Relaxed structures from a DFT study of the aqueous equilibrium [Ni(NH3)2(H2O)4]²⁺ ⇌ [Ni(NH3)2(OH)(H2O)3]⁺ + H⁺

They can include metastable forms and fragments. Learned potentials proposed many of the starting structures.

A dissolved species (14 H, 2 N, 1 Ni and 4 O atoms, charge +2, triplet), relaxed in B3LYP-D4 in a continuum of water:
21
pbc="F F F"
Ni -0.023 0.1 0.086
N -0.315 -1.879 0.645
H 0.449 -2.483 0.33
H -1.176 -2.271 0.255
H -0.375 -1.988 1.66
N 0 -0.357 -1.94
H -0.857 -0.834 -2.232
H 0.085 0.475 -2.53
H 0.778 -0.973 -2.188
O -2.111 0.496 0.108
O -0.015 0.773 2.116
O 0.236 2.169 -0.369
O 2.084 -0.101 0.31
H -2.342 1.275 -0.424
H -2.666 -0.22 -0.241
H -0.858 0.621 2.575
H 0.655 0.334 2.664
H 0.517 2.679 0.408
H 0.891 2.37 -1.057
H 2.573 0.672 -0.016
H 2.47 -0.859 -0.159

A dissolved species (12 H, 2 N, 1 Ni and 3 O atoms, charge +2, triplet), relaxed in B3LYP-D4 in a continuum of water:
18
pbc="F F F"
Ni -0.328 0.114 0.139
N 1.313 -0.321 -0.984
H 2.148 0.164 -0.644
H 1.188 -0.047 -1.963
H 1.528 -1.322 -0.98
N 0.252 -0.747 1.904
H 1.117 -0.338 2.269
H -0.457 -0.632 2.634
H 0.418 -1.753 1.811
O -1.453 1.128 -1.281
O 0.212 1.993 0.859
O -1.508 -1.541 -0.312
H -1.135 -2.411 -0.092
H 0.26 2.71 0.205
H -1.078 1.957 -1.623
H -1.714 0.619 -2.067
H 1.045 2.042 1.357
H -1.809 -1.616 -1.233

A dissolved species (14 H, 2 N, 1 Ni and 4 O atoms, charge +2, triplet), relaxed in B3LYP-D4 in a continuum of water:
21
pbc="F F F"
Ni 0.036 0.035 -0.069
N -1.799 0.797 0.538
H -1.68 1.632 1.118
H -2.395 1.07 -0.248
H -2.336 0.128 1.095
N 0.516 -0.635 1.837
H 0.516 0.126 2.521
H -0.149 -1.334 2.179
H 1.442 -1.067 1.877
O -0.332 0.741 -2.048
O 0.999 1.896 0.305
O 1.877 -0.681 -0.89
O -0.767 -1.86 -0.602
H 0.281 0.354 -2.693
H -1.219 0.559 -2.398
H 1.899 1.819 0.661
H 1.092 2.428 -0.502
H 1.99 -1.641 -0.791
H 2.67 -0.29 -0.49
H -1.254 -1.844 -1.442
H -1.389 -2.234 0.043

A dissolved species (14 H, 2 N, 1 Ni and 4 O atoms, charge +2, triplet), relaxed in B3LYP-D4 in a continuum of water:
21
pbc="F F F"
Ni -0.086 0.009 0.035
N 1.428 0.899 -1.075
H 1.484 1.908 -0.918
H 1.293 0.765 -2.08
H 2.35 0.515 -0.852
N 0.358 -1.887 -0.691
H 1.301 -2.179 -0.424
H -0.28 -2.608 -0.345
H 0.316 -1.926 -1.712
O -1.699 -0.791 1.177
O -0.695 1.877 0.882
O -1.518 0.408 -1.485
O 1.199 -0.265 1.711
H -1.518 -1.621 1.647
H -2.011 -0.174 1.859
H -0.012 2.303 1.425
H -0.937 2.539 0.214
H -1.219 0.218 -2.388
H -2.328 -0.116 -1.372
H 0.714 -0.309 2.552
H 1.859 0.435 1.838

A dissolved species (10 H, 2 N, 1 Ni and 2 O atoms, charge +2, singlet), relaxed in B3LYP-D4 in a continuum of water:
15
pbc="F F F"
Ni 0.121 -0.133 -0.118
N -1.529 0.8 0.03
H -2.185 0.314 0.652
H -1.397 1.745 0.409
H -1.991 0.901 -0.88
N 0.381 0.044 1.76
H 0.366 1.026 2.057
H -0.361 -0.44 2.279
H 1.273 -0.353 2.073
O 1.763 -1.134 -0.284
O -0.079 -0.366 -2.028
H 2.568 -0.765 0.123
H -0.01 0.458 -2.544
H -0.908 -0.787 -2.316
H 1.99 -1.311 -1.214

A dissolved species (10 H, 2 N, 1 Ni and 2 O atoms, charge +2, singlet), relaxed in B3LYP-D4 in a continuum of water:
15
pbc="F F F"
Ni 0.09 -0.133 -0.015
N -0.314 1.354 -1.133
H 0.214 1.322 -2.011
H -1.31 1.366 -1.38
H -0.103 2.251 -0.681
N -1.007 0.612 1.35
H -1.039 0.014 2.182
H -1.974 0.75 1.035
H -0.654 1.527 1.651
O 0.518 -1.6 1.169
O 1.156 -0.878 -1.447
H -0.221 -2.195 1.388
H 1.259 -2.176 0.912
H 1.404 -1.816 -1.375
H 1.981 -0.398 -1.644

A dissolved species (10 H, 2 N, 1 Ni and 2 O atoms, charge +2, singlet), relaxed in B3LYP-D4 in a continuum of water:
15
pbc="F F F"
Ni 0.137 0.061 0.016
N -1.669 0.412 0.506
H -2 -0.269 1.199
H -1.782 1.342 0.922
H -2.304 0.357 -0.298
N -0.391 -1.62 -0.697
H 0.424 -2.154 -1.015
H -1.01 -1.501 -1.507
H -0.893 -2.198 -0.015
O 0.667 1.745 0.803
O 1.957 -0.322 -0.523
H 1.625 1.913 0.842
H 2.491 -0.761 0.163
H 2.477 0.45 -0.809
H 0.272 2.545 0.413

A dissolved species (10 H, 2 N, 1 Ni and 2 O atoms, charge +2, singlet), relaxed in B3LYP-D4 in a continuum of water:
15
pbc="F F F"
Ni 0.195 -0.082 0.047
N -0.274 0.453 -1.718
H 0.532 0.471 -2.351
H -0.688 1.392 -1.727
H -0.964 -0.184 -2.132
N -1.641 -0.036 0.541
H -1.777 -0.281 1.527
H -2.2 -0.693 -0.015
H -2.045 0.898 0.402
O 0.754 -0.641 1.813
O 2.058 -0.177 -0.444
H 0.301 -1.424 2.174
H 0.674 0.049 2.497
H 2.44 0.567 -0.942
H 2.637 -0.311 0.328

A dissolved species (10 H, 2 N, 1 Ni and 2 O atoms, charge +2, singlet), relaxed in B3LYP-D4 in a continuum of water:
15
pbc="F F F"
Ni 0.135 -0.076 -0.043
N -1.5 -0.601 0.776
H -1.498 -1.597 1.018
H -1.69 -0.077 1.637
H -2.295 -0.445 0.145
N -0.503 1.715 -0.138
H -0.678 2.093 0.801
H 0.172 2.339 -0.592
H -1.383 1.785 -0.66
O 0.726 -1.915 0.043
O 1.802 0.501 -0.834
H 2.544 -0.128 -0.808
H 0.948 -2.234 0.936
H 1.744 0.806 -1.758
H 1.476 -2.166 -0.524

A dissolved species with 12 outer waters (38 H, 2 N, 1 Ni and 16 O atoms, charge +2, triplet), relaxed in B3LYP-D4 in a continuum of water:
57
pbc="F F F"
Ni -0.17 -0.128 -0.063
N -2.161 0.455 0.12
H -2.256 1.45 0.332
H -2.687 0.281 -0.741
H -2.634 -0.051 0.873
N 0.095 -0.422 1.989
H -0.58 0.104 2.551
H -0.002 -1.404 2.255
H 1.026 -0.126 2.29
O -0.248 0.145 -2.196
O 0.522 1.893 0.226
O 1.868 -0.606 -0.46
O -0.755 -2.166 -0.294
H 0.188 -0.625 -2.635
H -1.182 0.133 -2.525
H 1.446 1.832 0.582
H 0.632 2.323 -0.655
H 2.096 -1.556 -0.423
H 2.486 -0.102 0.112
H -1.266 -2.365 -1.113
H -1.319 -2.465 0.472
O -1.876 -2.718 -2.756
H -2.221 -3.598 -2.966
H -0.976 -2.668 -3.154
O 1.627 -3.297 -0.923
H 1.844 -4.202 -0.658
H 0.727 -3.101 -0.566
O 0.754 -2.18 -3.299
H 1.314 -2.242 -4.087
H 1.22 -2.674 -2.584
O 3.68 2.661 -1.598
H 4.234 2.146 -2.204
H 2.771 2.605 -1.972
O 3.121 1.445 0.805
H 3.482 1.905 0.01
H 3.679 1.699 1.576
O 1.017 2.537 -2.385
H 0.572 3.185 -2.952
H 0.554 1.674 -2.526
O -2.857 -0.177 -2.906
H -3.15 0.102 -3.786
H -2.692 -1.146 -2.975
O -3.416 -0.76 2.954
H -4.263 -0.436 2.614
H -2.908 0.046 3.223
O -2.033 1.444 3.739
H -1.691 2.109 3.087
H -1.349 1.366 4.421
O 4.693 2.144 2.968
H 4.99 1.38 3.487
H 4.243 2.714 3.612
O -1.209 3.218 1.864
H -0.797 4.029 2.198
H -0.531 2.798 1.279
O -2.165 -2.901 1.844
H -2.65 -2.125 2.224
H -2.839 -3.579 1.693

A dissolved species (13 H, 2 N, 1 Ni and 4 O atoms, charge +1, triplet), relaxed in B3LYP-D4 in a continuum of water:
20
pbc="F F F"
Ni -0.078 -0.086 -0.043
N 1.221 1.364 0.705
H 0.726 2.107 1.204
H 1.899 0.971 1.364
H 1.763 1.82 -0.034
N 1.46 -1.264 -0.814
H 1.955 -0.796 -1.578
H 2.163 -1.505 -0.111
H 1.104 -2.145 -1.191
O -1.644 -1.202 -0.687
O -1.935 0.929 0.744
O -0.248 1.019 -1.887
O 0.032 -1.123 1.849
H -0.275 -0.57 2.587
H -1.665 -2.074 -0.267
H -2.191 1.695 0.206
H -0.998 0.661 -2.389
H -2.276 0.131 0.253
H -0.454 1.961 -1.768
H -0.559 -1.893 1.859

A dissolved species (11 H, 2 N, 1 Ni and 3 O atoms, charge +1, triplet), relaxed in B3LYP-D4 in a continuum of water:
17
pbc="F F F"
Ni -0.219 -0.217 -0.418
N 1.252 1.054 0.268
H 1.785 1.459 -0.506
H 1.926 0.582 0.876
H 0.868 1.837 0.804
N -0.779 -0.882 1.465
H -1.12 -0.128 2.067
H -0.002 -1.324 1.964
H -1.528 -1.578 1.419
O -0.304 -0.264 -2.345
O -1.798 1.237 -0.321
O 1.061 -1.935 -0.587
H -1.776 1.864 -1.062
H 1.504 -1.939 -1.451
H -0.853 0.44 -2.717
H -1.792 1.789 0.477
H 1.775 -1.998 0.067

A dissolved species (13 H, 2 N, 1 Ni and 4 O atoms, charge +1, triplet), relaxed in B3LYP-D4 in a continuum of water:
20
pbc="F F F"
Ni 0.134 0.063 -0.03
N 0.321 0.893 1.874
H 1.297 0.909 2.179
H -0.015 1.859 1.909
H -0.203 0.373 2.582
N -1.95 0.159 -0.016
H -2.291 1.118 0.093
H -2.359 -0.199 -0.883
H -2.362 -0.384 0.748
O 0.039 -1.929 0.801
O 2.109 -0.12 -0.455
O 0.253 -0.816 -2.105
O 0.21 2.011 -0.953
H 1.123 2.181 -1.236
H 2.54 -0.759 0.129
H -0.624 -2.495 0.374
H 0.012 -1.755 -2.118
H 0.882 -2.392 0.667
H -0.315 2.065 -1.768
H 1.2 -0.785 -1.793

A dissolved species (13 H, 2 N, 1 Ni and 4 O atoms, charge +1, triplet), relaxed in B3LYP-D4 in a continuum of water:
20
pbc="F F F"
Ni -0.059 0.056 -0.023
N -0.076 -1.69 -1.166
H 0.577 -1.639 -1.952
H 0.181 -2.518 -0.623
H -1 -1.874 -1.564
N -1.345 -0.721 1.419
H -2.285 -0.869 1.043
H -1.444 -0.094 2.221
H -1.029 -1.622 1.787
O 1.666 -0.683 1.039
O 0.178 1.857 1.166
O -1.377 1.092 -1.161
O 1.176 1.047 -1.621
H 2.478 -0.631 0.509
H 0.24 1.323 -1.824
H 1.043 2.28 1.042
H -1.943 0.501 -1.676
H 1.62 1.849 -1.305
H 1.861 -0.174 1.842
H -0.464 2.512 0.848

A dissolved species (9 H, 2 N, 1 Ni and 2 O atoms, charge +1, singlet), relaxed in B3LYP-D4 in a continuum of water:
14
pbc="F F F"
Ni -0.152 -0.156 -0.294
N 1.056 1.319 -0.432
H 2.019 1.001 -0.275
H 0.872 2.058 0.255
H 1.037 1.763 -1.354
N -0.226 0.058 1.634
H -0.784 -0.667 2.094
H -0.642 0.958 1.895
H 0.705 0.031 2.062
O -0.157 -0.479 -2.107
O -1.422 -1.633 -0.197
H 0.376 0.143 -2.621
H -1.212 -2.355 0.42
H -1.468 -2.041 -1.08

A dissolved species (9 H, 2 N, 1 Ni and 2 O atoms, charge +1, singlet), relaxed in B3LYP-D4 in a continuum of water:
14
pbc="F F F"
Ni -0.34 -0.104 -0.034
N 1.509 -0.69 0.004
H 2.045 -0.23 0.748
H 1.988 -0.474 -0.878
H 1.605 -1.699 0.15
N 0.195 1.721 -0.222
H 0.133 2.2 0.684
H -0.417 2.229 -0.868
H 1.153 1.848 -0.56
O -2.132 0.32 -0.043
O -0.944 -1.953 0.102
H -2.31 1.265 -0.146
H -1.909 -1.947 0.236
H -0.576 -2.486 0.828

A dissolved species (9 H, 2 N, 1 Ni and 2 O atoms, charge +1, singlet), relaxed in B3LYP-D4 in a continuum of water:
14
pbc="F F F"
Ni 0.187 0.044 -0.295
N -1.432 -0.721 0.453
H -1.929 -0.057 1.056
H -2.097 -1.024 -0.264
H -1.226 -1.543 1.03
N 0.909 0.359 1.447
H 1.066 1.362 1.592
H 0.324 0.034 2.222
H 1.82 -0.101 1.548
O 1.671 0.75 -1.126
O -0.466 -0.297 -2.101
H 2.37 1.02 -0.513
H 0.151 0.125 -2.725
H -1.348 0.049 -2.322

A dissolved species (9 H, 2 N, 1 Ni and 2 O atoms, charge +1, singlet), relaxed in B3LYP-D4 in a continuum of water:
14
pbc="F F F"
Ni 0.041 0.084 0.169
N -0.975 -1.016 1.396
H -0.741 -0.76 2.358
H -1.989 -0.911 1.289
H -0.765 -2.014 1.286
N 1.062 1.188 -1.047
H 1.024 2.175 -0.774
H 0.739 1.139 -2.018
H 2.052 0.921 -1.049
O 0.905 0.775 1.63
O -0.951 -0.664 -1.343
H -0.418 -0.942 -2.108
H 1.561 1.437 1.37
H -1.544 -1.412 -1.159

A dissolved species (9 H, 2 N, 1 Ni and 2 O atoms, charge +1, singlet), relaxed in B3LYP-D4 in a continuum of water:
14
pbc="F F F"
Ni 0.122 -0.248 0.248
N -0.837 1.32 0.768
H -0.878 1.459 1.781
H -0.408 2.163 0.37
H -1.806 1.294 0.431
N -0.221 0.161 -1.619
H 0.208 -0.516 -2.256
H -1.226 0.16 -1.824
H 0.132 1.086 -1.888
O 1.062 -1.877 -0.271
O 0.519 -0.751 1.974
H 1.449 -2.269 0.532
H 0.085 -0.215 2.651
H 1.799 -1.768 -0.898

A dissolved species (9 H, 2 N, 1 Ni and 2 O atoms, charge +1, singlet), relaxed in B3LYP-D4 in a continuum of water:
14
pbc="F F F"
Ni -0.147 -0.161 -0.302
N 1.054 1.321 -0.424
H 1.881 1.182 0.166
H 0.604 2.186 -0.104
H 1.394 1.496 -1.373
N -0.18 0.027 1.63
H -0.796 -0.653 2.084
H -0.51 0.956 1.914
H 0.75 -0.092 2.047
O -0.207 -0.447 -2.119
O -1.417 -1.637 -0.194
H 0.262 0.219 -2.64
H -1.184 -2.373 0.398
H -1.502 -2.024 -1.083

A dissolved species (9 H, 2 N, 1 Ni and 2 O atoms, charge +1, singlet), relaxed in B3LYP-D4 in a continuum of water:
14
pbc="F F F"
Ni -0.147 -0.159 -0.285
N 1.06 1.315 -0.439
H 2.026 0.973 -0.493
H 1.021 1.974 0.344
H 0.89 1.859 -1.291
N -0.24 0.065 1.64
H -0.791 -0.665 2.101
H -0.674 0.961 1.89
H 0.687 0.057 2.078
O -0.133 -0.488 -2.097
O -1.42 -1.633 -0.192
H 0.403 0.136 -2.604
H -1.214 -2.356 0.425
H -1.468 -2.04 -1.076

A dissolved species with 12 outer waters (37 H, 2 N, 1 Ni and 16 O atoms, charge +1, triplet), relaxed in B3LYP-D4 in a continuum of water:
56
pbc="F F F"
Ni 0.249 0.735 0.764
N 0.664 2.02 2.379
H 1.639 2.327 2.393
H 0.085 2.862 2.341
H 0.483 1.579 3.283
N -1.745 0.543 1.423
H -2.172 1.456 1.596
H -2.33 0.071 0.731
H -1.826 0.008 2.289
O 0.868 -1.006 1.912
O 2.178 0.915 0.035
O -0.202 -0.652 -0.843
O -0.39 2.39 -0.438
H 0.332 2.61 -1.069
H 2.452 0.058 -0.322
H 1.228 -1.668 1.28
H 0.322 -1.465 -0.653
H 1.616 -0.78 2.529
H -1.185 2.211 -0.996
H 0.17 -0.321 -1.702
O -1.259 -2.046 3.252
H -0.965 -2.632 3.965
H -0.431 -1.723 2.815
O 1.575 -2.658 -0.188
H 2.112 -2.399 -0.982
H 1.347 -3.592 -0.303
O 1.872 2.431 -1.978
H 2.602 3.048 -2.129
H 2.119 1.843 -1.165
O -4.396 0.255 -1.022
H -4.631 0.461 -0.105
H -3.818 -0.556 -0.968
O -1.527 0.8 -4.312
H -2.059 0.02 -4.528
H -1.961 1.196 -3.517
O 2.827 -1.628 -2.359
H 3.127 -2.217 -3.066
H 2.138 -1.056 -2.768
O -2.707 -1.834 -0.999
H -2.753 -2.339 -0.152
H -1.819 -1.407 -0.991
O 2.915 -0.356 3.535
H 2.617 0.048 4.364
H 3.32 0.388 3.011
O -2.887 -3.204 1.387
H -2.279 -2.826 2.071
H -2.619 -4.131 1.296
O -2.572 1.958 -2.037
H -3.013 2.797 -2.241
H -3.277 1.378 -1.636
O 3.809 1.595 1.906
H 4.723 1.528 1.593
H 3.216 1.322 1.116
O 0.891 0.193 -3.185
H 1.267 1.068 -2.928
H 0.06 0.384 -3.685
